Relaxed structures from a DFT study of Si on P's site at the coherent twin boundary on (111) in GaP (F-43m); a rotation twin

They can include metastable forms, forms that only their symmetry keeps from distorting, and reference structures, such as a clean host or a free molecule. Many lattices were held, and may come from another functional. Learned potentials proposed many of the starting structures, and made any amorphous part.

A periodic cell with the fault and a point defect at one site (144 Ga, 143 P and 1 Si atoms, charge -1), relaxed in r2SCAN:
288
Lattice="11.5961 -6.695 0 0 13.3901 0 0 0 37.8991" pbc="T T T"
Ga 0.003 0 -0.003
Ga 7.726 0 -0.003
Ga 3.865 6.688 -0.003
P 3.864 -0.002 2.333
P 1.93 3.347 2.333
P 5.798 3.347 2.333
P 9.663 -3.348 2.355
P 0.002 0.001 2.359
P 7.725 0.002 2.359
P 9.661 3.347 2.355
P -0.001 6.693 2.355
P 3.864 6.689 2.359
P 7.729 6.693 2.355
P 1.932 10.042 2.355
P 5.796 10.042 2.355
Ga 9.659 -1.115 3.146
Ga 11.594 2.231 3.144
Ga 9.665 5.58 3.146
Ga 3.864 8.922 3.146
Ga 7.73 8.926 3.143
Ga 1.941 -1.113 3.152
Ga 5.787 -1.113 3.152
Ga 0.007 2.237 3.152
Ga 3.864 2.231 3.16
Ga 7.721 2.237 3.152
Ga 1.93 5.568 3.152
Ga 5.798 5.568 3.152
P 7.729 -4.463 5.509
P 11.579 -4.474 5.517
P 5.813 -1.124 5.517
P 9.666 -1.118 5.512
Si 3.864 2.232 5.511
P 7.745 2.222 5.517
P 11.595 2.232 5.509
P 1.932 5.598 5.517
P 5.796 5.598 5.518
P 9.658 5.578 5.512
P 3.864 8.932 5.512
P 1.914 12.266 5.517
Ga 3.863 -2.22 6.286
Ga 7.733 -2.238 6.29
Ga 1.945 1.124 6.29
Ga 5.783 1.123 6.29
Ga 9.67 1.116 6.29
Ga 3.864 4.448 6.289
Ga 0.007 4.458 6.286
Ga 7.721 4.459 6.287
Ga 11.591 4.457 6.29
Ga 1.928 7.818 6.29
Ga 5.801 7.818 6.29
Ga 9.654 7.812 6.29
P 3.864 -2.226 8.661
P 7.734 -2.23 8.664
P 1.914 1.107 8.672
P 5.815 1.107 8.671
P 9.664 1.114 8.664
P 0.003 4.462 8.661
P 3.864 4.485 8.671
P 7.726 4.463 8.661
P 11.591 4.465 8.664
P 1.934 7.815 8.664
P 5.795 7.815 8.664
P 9.661 7.809 8.664
Ga 5.798 -3.343 9.448
Ga 9.665 -3.348 9.449
Ga 3.864 0.012 9.444
Ga 1.941 3.343 9.444
Ga 5.788 3.343 9.443
Ga 9.66 3.347 9.449
Ga 0.002 6.695 9.448
Ga 7.727 6.695 9.449
Ga 1.931 10.047 9.449
Ga 7.732 0 9.465
Ga 3.865 6.699 9.466
Ga 11.593 6.695 9.466
P 5.798 -3.344 11.836
P 9.664 -3.347 11.836
P 3.865 0.002 11.834
P 7.736 -0.001 11.849
P 1.933 3.349 11.834
P 5.798 3.349 11.834
P 9.662 3.348 11.836
P 0.001 6.697 11.836
P 3.865 6.703 11.849
P 7.729 6.697 11.836
P 11.59 6.694 11.849
P 1.931 10.046 11.836
Ga 9.66 -5.577 12.626
Ga 3.865 -2.227 12.621
Ga 7.732 -2.232 12.626
Ga 1.933 1.118 12.621
Ga 5.797 1.117 12.621
Ga 9.666 1.117 12.626
Ga 0.002 4.464 12.621
Ga 3.865 4.465 12.62
Ga 7.728 4.464 12.621
Ga 11.594 4.462 12.626
Ga 1.931 7.816 12.626
Ga 5.799 7.816 12.626
P 9.662 -5.577 14.997
P 3.866 -2.23 14.992
P 7.731 -2.231 14.996
P 1.933 1.118 14.993
P 5.798 1.118 14.993
P 9.665 1.118 14.997
P 0 4.465 14.993
P 3.866 4.465 14.993
P 7.731 4.465 14.993
P 1.931 7.814 14.997
P 5.8 7.814 14.997
P 0 11.159 14.997
Ga 7.731 -4.462 15.783
Ga 1.933 -1.114 15.778
Ga 5.798 -1.113 15.778
Ga 9.664 -1.114 15.778
Ga 0.001 2.234 15.778
Ga 3.865 2.233 15.778
Ga 7.731 2.234 15.778
Ga 1.933 5.58 15.778
Ga 5.798 5.581 15.778
Ga 9.663 5.581 15.778
Ga 0 8.929 15.783
Ga 3.865 8.929 15.779
P 1.934 -1.115 18.149
P 5.799 -1.115 18.149
P 9.665 -1.115 18.149
P 0.001 2.233 18.149
P 3.866 2.233 18.149
P 7.731 2.233 18.149
P 1.933 5.58 18.149
P 5.799 5.58 18.149
P 9.664 5.58 18.149
P 3.866 8.928 18.15
P 7.732 -4.462 18.153
P 0.001 8.928 18.153
Ga 5.798 -3.346 18.937
Ga 9.665 -3.346 18.936
Ga 0.001 0.001 18.936
Ga 3.866 0.001 18.935
Ga 7.731 0.001 18.935
Ga 1.933 3.349 18.935
Ga 5.799 3.349 18.936
Ga 9.663 3.349 18.936
Ga 0.001 6.696 18.937
Ga 3.866 6.696 18.935
Ga 7.731 6.696 18.936
Ga 1.934 10.044 18.936
P 5.799 -3.347 21.306
P 9.665 -3.347 21.305
P 0.001 0 21.305
P 3.867 0.001 21.305
P 7.732 0 21.304
P 1.934 3.348 21.305
P 5.799 3.348 21.305
P 9.664 3.348 21.305
P 0.001 6.695 21.306
P 3.867 6.695 21.304
P 7.732 6.695 21.305
P 1.934 10.043 21.305
Ga 9.664 -5.579 22.093
Ga 3.866 -2.231 22.094
Ga 7.732 -2.231 22.093
Ga 1.934 1.116 22.093
Ga 5.799 1.116 22.093
Ga 9.664 1.116 22.093
Ga 0.001 4.463 22.094
Ga 3.866 4.464 22.093
Ga 7.732 4.464 22.094
Ga 1.934 7.811 22.093
Ga 5.799 7.811 22.093
Ga 0.001 11.158 22.093
P 9.665 -5.58 24.46
P 3.867 -2.232 24.46
P 7.732 -2.232 24.46
P 1.934 1.115 24.46
P 5.799 1.115 24.46
P 9.665 1.115 24.46
P 0.001 4.462 24.46
P 3.867 4.462 24.46
P 7.732 4.462 24.46
P 1.934 7.81 24.46
P 5.799 7.81 24.46
P 0.001 11.158 24.46
Ga 7.732 -4.464 25.25
Ga 1.934 -1.117 25.25
Ga 9.664 -1.117 25.25
Ga 0.001 2.231 25.25
Ga 7.732 2.231 25.25
Ga 9.664 5.578 25.25
Ga 0.001 8.926 25.25
Ga 5.799 -1.117 25.25
Ga 3.866 2.231 25.25
Ga 1.934 5.578 25.25
Ga 5.799 5.578 25.25
Ga 3.866 8.926 25.25
P 5.798 -1.118 27.614
P 9.664 -1.118 27.614
P 0.001 2.23 27.614
P 3.866 2.23 27.614
P 7.731 2.23 27.614
P 1.933 5.577 27.614
P 5.799 5.577 27.614
P 9.664 5.577 27.614
P 0.001 8.925 27.614
P 3.866 8.925 27.614
P 7.731 8.925 27.614
P 1.934 12.272 27.614
Ga 9.664 -3.35 28.411
Ga 3.866 -0.002 28.411
Ga 7.731 -0.002 28.409
Ga 1.933 3.345 28.411
Ga 5.798 3.345 28.412
Ga 9.664 3.345 28.411
Ga 0.001 6.693 28.412
Ga 3.866 6.692 28.41
Ga 7.731 6.693 28.411
Ga 1.933 10.04 28.411
Ga 5.799 10.04 28.412
Ga 0.001 13.388 28.41
P 9.663 -3.35 30.786
P 3.866 -0.003 30.786
P 7.73 -0.002 30.784
P 1.933 3.345 30.786
P 5.798 3.345 30.787
P 9.664 3.345 30.786
P 0 6.693 30.786
P 3.866 6.691 30.784
P 7.731 6.693 30.786
P 1.933 10.039 30.786
P 5.798 10.039 30.786
P 0.001 13.388 30.784
Ga 5.798 -1.118 31.581
Ga 9.662 -1.118 31.579
Ga 0 2.229 31.581
Ga 3.865 2.229 31.583
Ga 7.731 2.229 31.581
Ga 1.933 5.577 31.581
Ga 5.799 5.577 31.581
Ga 9.666 5.577 31.579
Ga 0 8.924 31.583
Ga 3.865 8.922 31.579
Ga 7.731 8.924 31.583
Ga 1.933 12.271 31.581
P 5.797 -1.119 33.941
P 9.659 -1.116 33.938
P -0.001 2.229 33.941
P 3.865 2.229 33.943
P 7.73 2.23 33.941
P 1.932 5.576 33.941
P 5.798 5.576 33.941
P 9.667 5.579 33.938
P -0.001 8.924 33.944
P 3.865 8.919 33.938
P 7.73 8.924 33.943
P 1.933 12.271 33.941
Ga 9.664 -5.581 34.738
Ga 7.729 -2.234 34.738
Ga 11.591 -2.232 34.73
Ga 1.932 1.113 34.737
Ga 5.798 1.112 34.737
Ga 9.662 1.114 34.738
Ga 3.865 4.461 34.738
Ga 7.735 4.464 34.73
Ga 1.932 7.807 34.738
Ga 5.798 7.806 34.738
Ga 0.001 11.156 34.738
Ga 3.865 11.15 34.729
P 9.665 -5.579 37.099
P 7.727 -2.232 37.099
P 11.587 -2.229 37.086
P 1.933 1.114 37.096
P 5.796 1.115 37.096
P 9.66 1.116 37.099
P 3.864 4.459 37.096
P 7.738 4.466 37.086
P 1.932 7.806 37.099
P 5.797 7.806 37.099
P 3.864 11.147 37.086
P 0.002 11.157 37.099
Ga 9.661 -3.346 37.893
Ga 3.864 -0.015 37.886
Ga 11.592 -0.002 37.893
Ga 9.664 3.349 37.893
Ga 1.921 3.352 37.886
Ga 5.808 3.352 37.886
Ga 7.733 6.693 37.893
Ga 1.934 10.037 37.893
Ga 5.796 10.038 37.893

A periodic cell with the fault and a point defect at one site (144 Ga, 143 P and 1 Si atoms, charge -1), relaxed in r2SCAN:
288
Lattice="11.5961 -6.695 0 0 13.3901 0 0 0 37.8991" pbc="T T T"
P 9.662 -3.349 2.354
P 3.864 -0.002 2.355
P 7.729 -0.002 2.355
P 11.594 -0.002 2.354
P 1.931 3.346 2.355
P 5.796 3.346 2.355
P 9.661 3.346 2.354
P 3.864 6.693 2.355
P 7.729 6.693 2.354
P 11.594 6.694 2.355
P 1.931 10.041 2.354
P 5.796 10.041 2.354
Ga 11.595 -4.465 3.147
Ga 5.796 -1.117 3.147
Ga 9.661 -1.117 3.146
Ga 3.864 2.23 3.147
Ga 7.729 2.23 3.147
Ga 11.594 2.23 3.144
Ga 1.931 5.578 3.147
Ga 5.796 5.578 3.147
Ga 9.662 5.578 3.146
Ga 3.863 8.925 3.146
Ga 7.729 8.925 3.144
Ga 1.931 12.273 3.147
P 11.594 -4.465 5.51
P 5.796 -1.117 5.51
P 9.661 -1.117 5.509
P 3.863 2.23 5.51
P 7.728 2.23 5.51
P 11.594 2.23 5.507
P 1.93 5.578 5.51
P 5.796 5.578 5.51
P 9.661 5.578 5.509
P 3.863 8.925 5.509
P 7.728 8.925 5.507
P 1.93 12.273 5.51
Ga 7.729 -2.234 6.301
Ga 11.593 -2.233 6.303
Ga 1.931 1.115 6.304
Ga 5.796 1.114 6.304
Ga 9.662 1.115 6.301
Ga 3.863 4.462 6.304
Ga 7.729 4.462 6.303
Ga 11.594 4.461 6.301
Ga 1.929 7.81 6.301
Ga 5.797 7.81 6.301
Ga 9.66 7.81 6.301
Ga 3.863 11.157 6.303
P 9.661 -5.579 8.661
P 3.865 -2.232 8.663
P 7.731 -2.235 8.661
P 1.932 1.116 8.664
P 5.798 1.115 8.664
P 9.665 1.116 8.661
P -0.001 4.463 8.663
P 3.865 4.464 8.664
P 7.731 4.463 8.663
P 11.595 4.461 8.661
P 1.93 7.813 8.661
P 5.799 7.812 8.661
Ga 5.797 -3.347 9.465
Ga 9.664 -3.348 9.464
Ga 3.865 -0.001 9.464
Ga 7.734 -0.003 9.457
Ga 1.932 3.349 9.464
Ga 5.798 3.348 9.465
Ga 9.663 3.347 9.464
Ga 0 6.695 9.465
Ga 3.864 6.7 9.457
Ga 7.73 6.695 9.464
Ga 11.592 6.693 9.457
Ga 1.932 10.044 9.464
P 5.797 -3.345 11.837
P 9.664 -3.349 11.837
P 3.865 0.001 11.834
P 7.737 -0.005 11.825
P 1.933 3.347 11.834
P 5.796 3.347 11.835
P 9.661 3.346 11.837
P 0.001 6.694 11.837
P 3.864 6.704 11.825
P 7.728 6.694 11.837
P 11.588 6.691 11.825
P 1.931 10.045 11.837
Ga 3.864 -2.228 12.636
Ga 7.732 -2.232 12.633
Ga 1.922 1.11 12.627
Ga 5.808 1.109 12.627
Ga 9.663 1.114 12.633
Ga 0.002 4.461 12.636
Ga 3.864 4.475 12.627
Ga 7.726 4.461 12.636
Ga 11.592 4.464 12.633
Ga 1.933 7.813 12.633
Ga 5.795 7.812 12.633
Ga 9.661 7.808 12.633
P 9.664 -5.58 14.993
P 3.865 -2.228 14.996
P 7.729 -2.231 14.993
P 1.931 1.115 14.972
P 5.798 1.115 14.972
P 9.661 1.115 14.993
P 0.003 4.461 14.996
P 3.865 4.464 14.972
P 7.727 4.461 14.996
P 1.933 7.809 14.993
P 5.797 7.81 14.993
P 0 11.159 14.993
Ga 7.73 -4.464 15.781
Ga 1.931 -1.106 15.79
Ga 5.798 -1.105 15.79
Ga 9.665 -1.118 15.784
Ga 0.008 2.226 15.79
Ga 3.864 2.231 15.798
Ga 7.722 2.226 15.79
Ga 1.942 5.574 15.79
Ga 5.788 5.575 15.79
Ga 9.66 5.577 15.784
Ga -0.001 8.927 15.781
Ga 3.864 8.929 15.784
P 7.731 -4.463 18.146
P 9.659 -1.113 18.15
Si 3.866 2.232 18.15
P 9.668 5.582 18.149
P 0 8.927 18.146
P 3.865 8.921 18.15
P 11.58 -4.453 18.155
P 5.797 -1.135 18.155
P 7.747 2.242 18.155
P 1.915 5.588 18.155
P 5.815 5.588 18.155
P 1.934 12.255 18.155
Ga 9.656 -3.347 18.928
Ga 0.01 0.006 18.923
Ga 3.865 0.015 18.929
Ga 7.721 0.005 18.924
Ga 11.592 0.007 18.928
Ga 1.946 3.34 18.929
Ga 5.785 3.34 18.929
Ga 9.671 3.348 18.928
Ga 3.865 6.683 18.924
Ga 7.735 6.702 18.928
Ga 1.929 10.036 18.928
Ga 5.802 10.035 18.928
P 9.663 -3.344 21.303
P 0.005 0.003 21.299
P 3.867 -0.02 21.312
P 7.728 0.003 21.3
P 11.594 0 21.303
P 1.916 3.358 21.312
P 5.817 3.358 21.312
P 9.667 3.351 21.303
P 3.867 6.691 21.3
P 7.736 6.695 21.303
P 1.936 10.039 21.303
P 5.797 10.04 21.303
Ga 9.668 -5.577 22.083
Ga 7.729 -2.229 22.083
Ga 1.943 1.121 22.079
Ga 5.79 1.121 22.08
Ga 9.662 1.118 22.083
Ga -0.001 4.465 22.1
Ga 3.867 4.453 22.08
Ga 7.734 4.465 22.1
Ga 1.934 7.808 22.083
Ga 5.799 7.807 22.083
Ga 0.004 11.16 22.083
Ga 3.866 11.156 22.1
P 9.667 -5.577 24.458
P 7.731 -2.23 24.459
P 11.591 -2.227 24.471
P 1.934 1.116 24.457
P 5.8 1.116 24.458
P 9.664 1.118 24.459
P 3.867 4.464 24.458
P 7.74 4.468 24.471
P 1.935 7.809 24.459
P 5.8 7.809 24.459
P 0.004 11.16 24.458
P 3.867 11.151 24.471
Ga 7.733 -4.463 25.241
Ga 1.936 -1.114 25.244
Ga 5.799 -1.114 25.244
Ga 9.66 -1.112 25.249
Ga 0.004 2.233 25.244
Ga 3.867 2.232 25.241
Ga 7.731 2.233 25.244
Ga 1.935 5.578 25.244
Ga 5.8 5.578 25.244
Ga 9.67 5.583 25.248
Ga 0.002 8.927 25.241
Ga 3.867 8.921 25.249
P 7.733 -4.463 27.614
P 1.934 -1.115 27.616
P 5.8 -1.116 27.616
P 9.662 -1.114 27.619
P 0.002 2.232 27.616
P 3.867 2.232 27.614
P 7.733 2.232 27.616
P 1.935 5.579 27.616
P 5.8 5.58 27.616
P 9.668 5.581 27.618
P 0.002 8.927 27.613
P 3.867 8.923 27.619
Ga 5.8 -3.348 28.406
Ga 9.665 -3.347 28.405
Ga 0.003 0.001 28.409
Ga 3.867 0.001 28.405
Ga 7.73 0.001 28.409
Ga 1.935 3.347 28.405
Ga 5.8 3.348 28.405
Ga 9.666 3.348 28.405
Ga 0.001 6.695 28.406
Ga 3.867 6.693 28.409
Ga 7.733 6.695 28.405
Ga 1.934 10.042 28.405
P 5.8 -3.347 30.789
P 9.665 -3.347 30.788
P 0.003 0.001 30.791
P 3.867 0 30.788
P 7.732 0.001 30.791
P 1.935 3.348 30.788
P 5.8 3.348 30.789
P 9.666 3.348 30.788
P 0.002 6.696 30.789
P 3.867 6.695 30.791
P 7.733 6.696 30.788
P 1.935 10.043 30.788
Ga 7.733 -4.463 31.577
Ga 1.935 -1.116 31.577
Ga 5.8 -1.115 31.577
Ga 9.665 -1.116 31.577
Ga 0.002 2.233 31.577
Ga 3.867 2.232 31.577
Ga 7.733 2.233 31.577
Ga 1.935 5.579 31.577
Ga 5.801 5.579 31.577
Ga 9.665 5.579 31.576
Ga 0.002 8.927 31.577
Ga 3.867 8.927 31.577
P 7.732 -4.463 33.944
P 1.934 -1.116 33.944
P 5.799 -1.116 33.945
P 9.665 -1.116 33.944
P 0.001 2.232 33.944
P 3.866 2.232 33.944
P 7.732 2.232 33.944
P 1.934 5.579 33.944
P 5.799 5.579 33.944
P 9.664 5.579 33.944
P 0.001 8.927 33.944
P 3.866 8.927 33.944
Ga 9.664 -5.579 34.732
Ga 3.866 -2.232 34.732
Ga 7.732 -2.231 34.732
Ga 1.934 1.116 34.732
Ga 5.799 1.116 34.732
Ga 9.664 1.116 34.732
Ga 0.001 4.463 34.732
Ga 3.866 4.463 34.732
Ga 7.732 4.464 34.732
Ga 1.934 7.811 34.732
Ga 5.799 7.811 34.732
Ga 0.001 11.158 34.732
P 9.664 -5.58 37.099
P 3.866 -2.233 37.099
P 7.731 -2.233 37.099
P 1.933 1.114 37.099
P 5.799 1.115 37.099
P 9.664 1.115 37.099
P 0.001 4.462 37.099
P 3.866 4.462 37.099
P 7.731 4.462 37.099
P 1.933 7.81 37.099
P 5.799 7.81 37.099
P 0.001 11.157 37.099
Ga 5.798 -3.349 37.889
Ga 9.665 -3.349 37.888
Ga 0.001 -0.001 37.889
Ga 3.866 -0.001 37.889
Ga 7.732 -0.002 37.889
Ga 1.934 3.346 37.889
Ga 5.799 3.346 37.889
Ga 9.664 3.346 37.888
Ga 0.001 6.694 37.889
Ga 3.866 6.694 37.889
Ga 7.732 6.693 37.888
Ga 1.934 10.041 37.888

A periodic cell with the fault and a point defect at one site (144 Ga, 143 P and 1 Si atoms, charge -1), relaxed in r2SCAN:
288
Lattice="11.5961 -6.695 0 0 13.3901 0 0 0 37.8991" pbc="T T T"
Ga 9.663 -3.359 -0.003
Ga 0.001 0 0.005
Ga 3.857 0.006 -0.003
Ga 1.934 3.337 -0.003
Ga 9.674 3.352 -0.003
Ga 7.74 6.701 -0.003
Ga 1.923 10.047 -0.003
P 5.803 -3.351 2.357
P 9.665 -3.329 2.362
Si 0.001 -0.001 2.357
P 3.882 -0.012 2.362
P 7.731 -0.001 2.353
P 5.794 3.344 2.356
P 9.646 3.338 2.362
P 1.932 3.366 2.362
P 0.001 6.699 2.357
P 3.866 6.694 2.353
P 7.716 6.684 2.362
P 1.951 10.033 2.362
Ga 7.741 -4.47 3.131
Ga 1.921 -1.109 3.135
Ga 5.807 -1.117 3.134
Ga 9.66 -1.11 3.134
Ga 0.001 2.216 3.135
Ga 3.857 2.225 3.131
Ga 7.727 2.224 3.135
Ga 1.937 5.585 3.134
Ga 5.791 5.578 3.135
Ga 9.677 5.585 3.135
Ga 0.001 8.937 3.13
Ga 3.87 8.919 3.135
P 5.8 -1.121 5.51
P 9.666 -1.114 5.51
P 3.862 2.228 5.506
P 7.727 2.23 5.51
P 0 2.25 5.519
P 1.931 5.581 5.51
P 5.797 5.574 5.51
P 9.646 5.567 5.518
P 0 8.929 5.506
P 3.87 8.925 5.51
P 7.735 8.923 5.506
P 1.951 12.262 5.518
Ga 3.868 -2.234 6.306
Ga 7.735 -2.235 6.289
Ga 1.924 1.109 6.285
Ga 5.796 1.112 6.289
Ga 9.664 1.118 6.289
Ga 0.001 4.464 6.305
Ga 3.863 4.46 6.289
Ga 7.73 4.461 6.306
Ga 1.934 7.813 6.289
Ga 5.802 7.807 6.289
Ga 9.673 7.804 6.285
Ga 0.001 11.167 6.285
P 3.873 -2.237 8.676
P 7.733 -2.234 8.663
P 1.934 1.114 8.662
P 5.797 1.113 8.664
P 9.664 1.117 8.664
P 0 4.47 8.676
P 3.864 4.461 8.664
P 7.724 4.458 8.676
P 1.934 7.812 8.664
P 5.8 7.808 8.664
P 9.663 7.81 8.662
P 0 11.156 8.662
Ga 5.804 -3.352 9.459
Ga 9.665 -3.35 9.454
Ga 0 -0.001 9.45
Ga 3.864 -0.002 9.454
Ga 7.731 -0.001 9.452
Ga 1.932 3.345 9.454
Ga 5.793 3.343 9.459
Ga 9.664 3.348 9.454
Ga 0.001 6.7 9.459
Ga 3.866 6.694 9.452
Ga 7.733 6.693 9.454
Ga 1.933 10.043 9.454
P 5.801 -3.349 11.843
P 9.664 -3.348 11.839
P 0 -0.001 11.836
P 3.865 -0.001 11.839
P 7.731 -0.001 11.837
P 1.933 3.347 11.839
P 5.796 3.346 11.843
P 9.664 3.347 11.839
P 0 6.697 11.843
P 3.866 6.694 11.837
P 7.731 6.694 11.839
P 1.933 10.042 11.839
Ga 9.664 -5.58 12.625
Ga 3.866 -2.233 12.625
Ga 7.732 -2.232 12.627
Ga 1.932 1.115 12.625
Ga 5.798 1.114 12.627
Ga 9.662 1.116 12.627
Ga 0 4.463 12.625
Ga 3.864 4.463 12.627
Ga 7.731 4.462 12.625
Ga 1.934 7.811 12.627
Ga 5.798 7.809 12.627
Ga 0 11.158 12.625
P 9.664 -5.579 14.994
P 3.866 -2.232 14.995
P 7.731 -2.231 14.996
P 1.933 1.116 14.994
P 5.798 1.115 14.996
P 9.663 1.116 14.995
P 0 4.464 14.994
P 3.865 4.464 14.995
P 7.731 4.463 14.995
P 1.933 7.811 14.996
P 5.798 7.81 14.996
P 0 11.159 14.994
Ga 7.731 -4.464 15.78
Ga 1.933 -1.116 15.78
Ga 5.798 -1.116 15.781
Ga 9.663 -1.116 15.781
Ga 0 2.232 15.78
Ga 3.865 2.231 15.78
Ga 7.731 2.232 15.781
Ga 1.933 5.579 15.781
Ga 5.798 5.579 15.781
Ga 9.663 5.579 15.78
Ga 0 8.927 15.78
Ga 3.865 8.927 15.781
P 7.731 -4.463 18.149
P 1.933 -1.115 18.149
P 5.798 -1.115 18.15
P 9.664 -1.115 18.15
P 0 2.232 18.149
P 3.865 2.232 18.149
P 7.73 2.233 18.15
P 1.932 5.58 18.15
P 5.798 5.58 18.15
P 9.663 5.58 18.149
P 0 8.928 18.149
P 3.865 8.928 18.15
Ga 5.798 -3.347 18.938
Ga 9.663 -3.347 18.937
Ga 0 0.001 18.938
Ga 3.865 0.001 18.937
Ga 7.731 0.001 18.937
Ga 1.932 3.348 18.937
Ga 5.798 3.348 18.938
Ga 9.663 3.349 18.937
Ga 0 6.696 18.938
Ga 3.865 6.696 18.937
Ga 7.731 6.696 18.937
Ga 1.932 10.043 18.937
P 5.798 -3.346 21.305
P 9.663 -3.346 21.304
P 0 0.001 21.305
P 3.865 0.001 21.304
P 7.731 0.001 21.304
P 1.932 3.349 21.304
P 5.798 3.349 21.305
P 9.663 3.349 21.304
P 0 6.696 21.305
P 3.865 6.696 21.305
P 7.731 6.696 21.304
P 1.932 10.044 21.305
Ga 9.663 -5.578 22.095
Ga 3.865 -2.231 22.095
Ga 7.731 -2.231 22.094
Ga 1.933 1.117 22.095
Ga 5.798 1.117 22.094
Ga 9.663 1.117 22.094
Ga 0 4.464 22.095
Ga 3.865 4.465 22.094
Ga 7.73 4.465 22.095
Ga 1.932 7.812 22.094
Ga 5.798 7.812 22.094
Ga 0 11.159 22.095
P 9.663 -5.578 24.46
P 3.865 -2.23 24.46
P 7.731 -2.23 24.459
P 1.933 1.117 24.46
P 5.798 1.117 24.459
P 9.664 1.117 24.459
P 0 4.465 24.46
P 3.865 4.465 24.459
P 7.731 4.465 24.46
P 1.932 7.812 24.459
P 5.798 7.812 24.459
P 0 11.16 24.46
Ga 7.731 -4.462 25.251
Ga 1.933 -1.115 25.252
Ga 5.798 -1.114 25.251
Ga 9.663 -1.114 25.251
Ga 0 2.233 25.251
Ga 3.865 2.233 25.251
Ga 7.731 2.233 25.251
Ga 1.933 5.58 25.251
Ga 5.798 5.581 25.251
Ga 9.663 5.58 25.252
Ga 0 8.928 25.251
Ga 3.865 8.928 25.251
P 7.73 -4.461 27.613
P 1.933 -1.114 27.614
P 5.799 -1.113 27.612
P 9.663 -1.114 27.612
P 0 2.233 27.614
P 3.866 2.234 27.613
P 7.731 2.233 27.613
P 1.934 5.581 27.613
P 5.798 5.582 27.612
P 9.664 5.581 27.614
P 0 8.928 27.613
P 3.865 8.928 27.612
Ga 5.796 -3.345 28.41
Ga 9.663 -3.346 28.411
Ga 0 0.001 28.414
Ga 3.866 0.001 28.411
Ga 7.731 0.002 28.413
Ga 1.933 3.349 28.411
Ga 9.663 3.349 28.411
Ga 5.8 3.35 28.41
Ga 0 6.694 28.41
Ga 3.865 6.697 28.413
Ga 7.73 6.697 28.411
Ga 1.933 10.044 28.411
P 5.794 -3.344 30.782
P 9.663 -3.346 30.784
P 0 0.001 30.787
P 3.866 0.002 30.784
P 7.731 0.001 30.787
P 1.934 3.349 30.784
P 9.664 3.348 30.784
P 5.803 3.351 30.783
P 0 6.692 30.783
P 3.866 6.696 30.787
P 7.731 6.697 30.784
P 1.933 10.043 30.784
Ga 7.727 -4.459 31.575
Ga 1.934 -1.115 31.583
Ga 5.797 -1.113 31.584
Ga 9.664 -1.116 31.584
Ga 0.001 2.234 31.583
Ga 3.87 2.236 31.576
Ga 7.733 2.233 31.584
Ga 1.934 5.579 31.584
Ga 5.8 5.582 31.584
Ga 9.663 5.58 31.583
Ga 0.001 8.923 31.576
Ga 3.864 8.929 31.584
P 7.724 -4.458 33.931
P 1.932 -1.115 33.94
P 5.796 -1.114 33.944
P 9.664 -1.118 33.944
P 0.001 2.231 33.94
P 3.873 2.237 33.931
P 7.733 2.233 33.944
P 1.933 5.577 33.944
P 5.801 5.581 33.944
P 9.665 5.58 33.941
P 0 8.918 33.931
P 3.864 8.928 33.944
Ga 9.653 -5.572 34.73
Ga 3.862 -2.229 34.741
Ga 7.729 -2.231 34.737
Ga 1.944 1.123 34.73
Ga 5.8 1.119 34.737
Ga 9.665 1.114 34.737
Ga 0.001 4.46 34.741
Ga 3.868 4.464 34.737
Ga 7.735 4.466 34.741
Ga 1.932 7.81 34.737
Ga 5.798 7.814 34.737
Ga 0.001 11.147 34.73
P 9.663 -5.579 37.077
P 3.862 -2.23 37.103
P 7.732 -2.233 37.098
P 1.934 1.116 37.077
P 5.797 1.115 37.098
P 9.665 1.117 37.099
P 0.001 4.459 37.102
P 3.866 4.462 37.099
P 7.736 4.465 37.102
P 1.932 7.812 37.099
P 5.8 7.811 37.098
P 0.001 11.157 37.076
Ga 5.796 -3.346 37.89
Ga 7.731 0 37.886
Ga 5.802 3.349 37.89
Ga 0.001 6.692 37.89
Ga 3.866 6.695 37.886
